Relaxed crystal structures

InGaUO6 (P312), relaxed in r2SCAN:
{"group": "P312", "cell": {"a": 5.198, "c": 4.661}, "sites": [["U", "1a", 0, 0, 0], ["Ga", "1d", "1/3", "2/3", 0.5], ["In", "1f", "2/3", "1/3", 0.5], ["O", "6l", 0.3195, -0.0223, 0.2588]]}

In2UO6 (P-31m), relaxed in r2SCAN:
{"group": "P-31m", "cell": {"a": 5.396, "c": 4.683}, "sites": [["U", "1a", 0, 0, 0], ["In", "2d", "1/3", "2/3", 0.5], ["O", "6k", 0.322, 0, 0.2517]]}

AcGaO3 (I4/mcm), relaxed in r2SCAN:
{"group": "I4/mcm", "cell": {"a": 5.57, "c": 7.936}, "sites": [["Ac", "4b", 0, 0.5, 0.25], ["Ga", "4c", 0, 0, 0], ["O", "4a", 0, 0, 0.25], ["O", "8h", 0.2235, 0.7235, 0]]}

Ru2InGa3 (C2), relaxed in r2SCAN:
{"group": "C2", "cell": {"a": 4.873, "b": 8.402, "c": 5.101, "beta": 119.48}, "sites": [["Ru", "2a", 0, 0, 0], ["Ru", "2b", 0, 0.7537, 0.5], ["Ga", "2a", 0, 0.327, 0], ["In", "2a", 0, 0.667, 0], ["Ga", "2b", 0, 0.0667, 0.5], ["Ga", "2b", 0, 0.4161, 0.5]]}
